Crystal record: Nb3VRh4In2 (Amm2)

This crystal was modelled from Ta2Rh2In (I4/mmm; itself a constructed crystal) by replacing Ta by V, then replacing 75% of the V by Nb in an ordered pattern.

Our DFT code relaxed the cell in r2SCAN, with our DFT code's soft PAW datasets, plane waves to 500 eV, Gaussian smearing of 0.1 eV. A copy was also relaxed with the hybrid HSE06 (our DFT code) and PBEsol (our DFT code).

Computing times, on virtual CPUs of a shared AMD EPYC server
Method | k-points | One run
r2SCAN (our DFT code) | 8×8×8 | 3 min on 1 CPU
r2SCAN (VASP) | 8×8×8 | not given
PBEsol (our DFT code) | 8×8×8 | 2.1 min on 1 CPU
OFR2 (VASP) | 8×8×8 | not given
HISS (our DFT code) | 8×8×8 | 83 s on 16 CPUs
HSE06 (our DFT code) | 8×8×8 | 76 s on 16 CPUs
One run is the wall time to compute the 10-atom cell from scratch, at fixed geometry with those k-points, plus any analysis of its bands, orbitals and charges, which differs between methods.

HSE06 tends to make a metal's bands too wide and its moments too large, so a GGA is often nearer to measurement. The density of states is a broadened average over interpolated bands, and can be 20% or more from the value at the Fermi level itself. The k-mesh alone can make changes of about 3% in the density of states, so its trend here is hardly resolved. A review of the runs doubts the density of states, as the average over energy may be far from the value at the Fermi level itself, and can even change the other way.

data_Nb3VRh4In2
_symmetry_space_group_name_H-M 'Amm2'
_symmetry_Int_Tables_number 38
_cell_length_a 4.431
_cell_length_b 4.432
_cell_length_c 16.705
_cell_angle_alpha 90
_cell_angle_beta 90
_cell_angle_gamma 90
loop_
_atom_site_label
_atom_site_fract_x
_atom_site_fract_y
_atom_site_fract_z
Rh1 0 0 0.3863
Rh2 0.5 0 0.8862
Rh3 0.5 0 0.1124
Rh4 0 0 0.6095
In1 0 0 0.998
In2 0.5 0 0.5
Nb1 0 0 0.2
Nb2 0.5 0 0.7001
Nb3 0.5 0 0.3048
V1 0 0 0.8025

Property | Method and value
Formation energy (eV/atom) | r2SCAN gives −0.394, HSE06 gives −0.511, PBEsol gives −0.335
Volume per atom (Å³) | r2SCAN gives 16.41, HSE06 gives 16.28, PBEsol gives 16.08
Density of states within 0.4 eV of E_F (states/eV per atom) | r2SCAN gives 0.79, HSE06 gives 0.45, PBEsol gives 0.84

It has no band gap in r2SCAN, and the states at the Fermi level are mainly Rh d and Nb d. It has none in HISS or HSE06 either.

At 0 K, PBEsol finds almost no stiffness against one strain. Its r2SCAN energy of mixing from V2Rh2In and Nb2Rh2In in the I4/mmm structure is +21 meV/atom.